Relaxed structures: Fd-3m Ge(100) on I4/mcm SrS2(112)

6 cells of Ge(100) on 2 of SrS2(112), with [001] along [11-1]; the film is strained by +1.8% and +1.7% in the plane and −1.6% along its normal. The learned potential PET-MAD placed the film on the substrate, for up to three pairs of terminations. DFT then relaxed up to 6 Å on each side of the interface, with the rest of the substrate held and the rest of the film rigid, and the same atoms of each slab alone.

The interface (Ge96H12S56Sr28), relaxed in r2SCAN+rVV10:
192
Lattice="5.7617 0 0 0 17.2615 0 0 0 56" pbc="T T F"
S 4.644 6.473 6.85
S 4.644 15.104 6.85
S 3.701 1.102 7.573
S 3.706 3.219 7.573
S 3.701 9.733 7.573
S 3.706 11.85 7.573
Sr 0.785 4.351 7.667
Sr 0.781 8.599 7.669
Sr 0.785 12.982 7.667
Sr 0.781 17.229 7.669
S 3.04 6.478 8.215
S 3.04 15.109 8.215
S 1.259 2.158 9.746
S 1.259 10.789 9.746
Sr 3.385 0.006 10.43
Sr 3.382 4.313 10.429
Sr 3.385 8.637 10.43
Sr 3.382 12.944 10.429
S 0.512 5.419 10.453
S 0.517 7.526 10.453
S 0.512 14.05 10.453
S 0.517 16.156 10.453
S 5.45 2.159 11.159
S 5.45 10.79 11.159
S 3.808 6.473 12.607
S 3.808 15.104 12.607
Sr 0.14 0 13.304
S 3.021 1.106 13.304
S 3.021 3.209 13.304
Sr 0.14 4.315 13.304
Sr 0.14 8.631 13.304
S 3.021 9.737 13.304
S 3.021 11.84 13.304
Sr 0.14 12.946 13.304
S 2.234 6.473 14
S 2.234 15.104 14
S 0.576 2.158 15.466
S 0.576 10.788 15.466
Sr 2.67 0 16.163
Sr 2.67 4.315 16.163
S 5.551 5.422 16.163
S 5.551 7.524 16.163
Sr 2.67 8.631 16.163
Sr 2.67 12.946 16.163
S 5.551 14.053 16.163
S 5.551 16.155 16.163
S 4.763 2.158 16.86
S 4.763 10.788 16.86
S 3.106 6.473 18.326
S 3.106 15.104 18.326
Sr 5.199 0 19.022
S 2.319 1.106 19.022
S 2.319 3.209 19.022
Sr 5.199 4.315 19.022
Sr 5.199 8.631 19.022
S 2.319 9.737 19.022
S 2.319 11.84 19.022
Sr 5.199 12.946 19.022
S 1.531 6.473 19.719
S 1.531 15.104 19.719
S 5.637 2.189 21.194
S 5.58 10.765 21.237
S 4.845 5.448 21.824
S 4.866 16.129 21.83
Sr 1.995 0.011 21.857
Sr 1.958 4.363 21.867
S 4.826 7.556 21.9
Sr 1.933 8.645 21.915
Sr 1.966 12.892 21.892
S 4.855 14.02 21.877
S 4.027 2.17 22.568
S 4.028 10.778 22.684
S 2.342 6.509 23.908
S 2.439 15.095 24.031
Sr 4.704 0.062 24.553
Sr 4.537 4.423 24.624
S 1.711 1.17 24.742
S 1.542 11.781 24.738
Sr 4.531 12.937 24.768
S 1.586 3.245 25.042
Sr 4.372 8.499 24.986
S 1.423 9.713 25.07
S 0.76 6.456 25.316
S 0.896 15.125 25.472
Ge 3.743 5.71 27.256
Ge 3.798 11.299 27.265
Ge 3.697 17.071 27.357
Ge 1.9 3.802 27.474
Ge 1.883 9.614 27.517
Ge 1.838 15.316 27.642
Ge 5.554 4.677 28.637
Ge 2.747 7.493 28.643
Ge 2.799 13.19 28.631
Ge 2.748 1.71 28.655
Ge 5.582 10.428 28.736
Ge 5.534 16.184 28.786
Ge 1.233 0.394 30.135
Ge 4.236 3.128 30.074
Ge 1.234 6.114 30.071
Ge 4.238 8.867 30.105
Ge 1.273 11.883 30.108
Ge 4.223 14.601 30.126
Ge 2.739 4.622 31.428
Ge 2.744 10.369 31.449
Ge 2.729 16.125 31.45
Ge 5.592 1.755 31.566
Ge 5.611 7.475 31.553
Ge 5.617 13.233 31.567
Ge 4.172 0.296 32.9
Ge 1.291 3.173 32.9
Ge 4.172 6.05 32.9
Ge 1.291 8.927 32.9
Ge 4.172 11.803 32.9
Ge 1.291 14.68 32.9
Ge 2.732 1.734 34.291
Ge 5.612 4.611 34.291
Ge 2.732 7.488 34.291
Ge 5.612 10.365 34.291
Ge 2.732 13.242 34.291
Ge 5.612 16.119 34.291
Ge 1.291 0.296 35.683
Ge 4.172 3.173 35.683
Ge 1.291 6.05 35.683
Ge 4.172 8.927 35.683
Ge 1.291 11.803 35.683
Ge 4.172 14.68 35.683
Ge 5.612 1.734 37.074
Ge 2.732 4.611 37.074
Ge 5.612 7.488 37.074
Ge 2.732 10.365 37.074
Ge 5.612 13.242 37.074
Ge 2.732 16.119 37.074
Ge 4.172 0.296 38.466
Ge 1.291 3.173 38.466
Ge 4.172 6.05 38.466
Ge 1.291 8.927 38.466
Ge 4.172 11.803 38.466
Ge 1.291 14.68 38.466
Ge 2.732 1.734 39.857
Ge 5.612 4.611 39.857
Ge 2.732 7.488 39.857
Ge 5.612 10.365 39.857
Ge 2.732 13.242 39.857
Ge 5.612 16.119 39.857
Ge 1.291 0.296 41.249
Ge 4.172 3.173 41.249
Ge 1.291 6.05 41.249
Ge 4.172 8.927 41.249
Ge 1.291 11.803 41.249
Ge 4.172 14.68 41.249
Ge 5.612 1.734 42.64
Ge 2.732 4.611 42.64
Ge 5.612 7.488 42.64
Ge 2.732 10.365 42.64
Ge 5.612 13.242 42.64
Ge 2.732 16.119 42.64
Ge 4.172 0.297 44.034
Ge 1.291 3.174 44.034
Ge 4.172 6.051 44.034
Ge 1.291 8.928 44.034
Ge 4.172 11.805 44.034
Ge 1.291 14.682 44.034
Ge 2.731 1.735 45.434
Ge 5.612 4.612 45.434
Ge 2.731 7.489 45.434
Ge 5.612 10.365 45.434
Ge 2.731 13.242 45.434
Ge 5.612 16.119 45.434
Ge 1.288 0.298 46.82
Ge 4.169 3.175 46.82
Ge 1.288 6.052 46.82
Ge 4.169 8.929 46.82
Ge 1.288 11.806 46.82
Ge 4.169 14.683 46.82
Ge 5.62 1.746 48.174
Ge 2.739 4.623 48.174
Ge 5.62 7.5 48.174
Ge 2.739 10.377 48.174
Ge 5.62 13.253 48.174
Ge 2.739 16.13 48.174
H 4.784 0.904 49.127
H 0.714 2.602 49.095
H 1.903 3.781 49.127
H 3.594 5.479 49.095
H 4.784 6.657 49.127
H 0.714 8.355 49.095
H 1.903 9.534 49.127
H 3.594 11.232 49.095
H 4.784 12.411 49.127
H 0.714 14.109 49.095
H 1.903 15.288 49.127
H 3.594 16.986 49.095

The strained slab of Fd-3m Ge(100) alone (Ge96H12), relaxed in r2SCAN+rVV10:
108
Lattice="5.7617 0 0 0 17.2615 0 0 0 35.84" pbc="T T F"
Ge 3.71 5.633 6.917
Ge 3.711 11.387 6.916
Ge 3.712 17.14 6.915
Ge 1.979 3.905 7.71
Ge 1.979 9.66 7.709
Ge 1.98 15.413 7.707
Ge 2.783 1.684 8.471
Ge 5.519 4.701 8.468
Ge 2.782 7.44 8.472
Ge 5.52 10.456 8.468
Ge 2.783 13.194 8.471
Ge 5.521 16.209 8.467
Ge 1.238 0.389 9.922
Ge 4.235 3.149 9.922
Ge 1.237 6.143 9.922
Ge 4.235 8.905 9.922
Ge 1.238 11.898 9.921
Ge 4.236 14.658 9.921
Ge 2.722 4.633 11.277
Ge 2.722 10.387 11.277
Ge 2.723 16.14 11.277
Ge 5.592 1.745 11.39
Ge 5.592 7.5 11.39
Ge 5.592 13.253 11.39
Ge 4.158 0.313 12.731
Ge 1.277 3.19 12.731
Ge 4.158 6.067 12.731
Ge 1.277 8.944 12.731
Ge 4.158 11.821 12.731
Ge 1.277 14.698 12.731
Ge 2.717 1.751 14.122
Ge 5.598 4.628 14.122
Ge 2.717 7.505 14.122
Ge 5.598 10.382 14.122
Ge 2.717 13.259 14.122
Ge 5.598 16.136 14.122
Ge 1.277 0.313 15.514
Ge 4.158 3.19 15.514
Ge 1.277 6.067 15.514
Ge 4.158 8.944 15.514
Ge 1.277 11.821 15.514
Ge 4.158 14.698 15.514
Ge 5.598 1.751 16.905
Ge 2.717 4.628 16.905
Ge 5.598 7.505 16.905
Ge 2.717 10.382 16.905
Ge 5.598 13.259 16.905
Ge 2.717 16.136 16.905
Ge 4.158 0.313 18.297
Ge 1.277 3.19 18.297
Ge 4.158 6.067 18.297
Ge 1.277 8.944 18.297
Ge 4.158 11.821 18.297
Ge 1.277 14.698 18.297
Ge 2.717 1.751 19.689
Ge 5.598 4.628 19.689
Ge 2.717 7.505 19.689
Ge 5.598 10.382 19.689
Ge 2.717 13.259 19.689
Ge 5.598 16.136 19.689
Ge 1.277 0.313 21.08
Ge 4.158 3.19 21.08
Ge 1.277 6.067 21.08
Ge 4.158 8.944 21.08
Ge 1.277 11.821 21.08
Ge 4.158 14.698 21.08
Ge 5.598 1.751 22.471
Ge 2.717 4.628 22.471
Ge 5.598 7.505 22.471
Ge 2.717 10.382 22.471
Ge 5.598 13.259 22.471
Ge 2.717 16.136 22.471
Ge 4.158 0.314 23.865
Ge 1.277 3.191 23.865
Ge 4.158 6.068 23.865
Ge 1.277 8.945 23.865
Ge 4.158 11.822 23.865
Ge 1.277 14.699 23.865
Ge 2.717 1.752 25.266
Ge 5.598 4.629 25.266
Ge 2.717 7.506 25.266
Ge 5.598 10.383 25.266
Ge 2.717 13.259 25.266
Ge 5.598 16.136 25.266
Ge 1.274 0.316 26.651
Ge 4.155 3.193 26.651
Ge 1.274 6.07 26.651
Ge 4.155 8.947 26.651
Ge 1.274 11.823 26.651
Ge 4.155 14.7 26.651
Ge 5.606 1.763 28.005
Ge 2.725 4.64 28.005
Ge 5.606 7.517 28.005
Ge 2.725 10.394 28.005
Ge 5.606 13.271 28.005
Ge 2.725 16.148 28.005
H 0.7 2.619 28.927
H 3.58 5.496 28.927
H 0.7 8.373 28.927
H 3.58 11.25 28.927
H 0.7 14.127 28.927
H 3.58 17.003 28.927
H 4.77 0.921 28.958
H 1.889 3.798 28.958
H 4.77 6.675 28.958
H 1.889 9.552 28.958
H 4.77 12.428 28.958
H 1.889 15.305 28.958
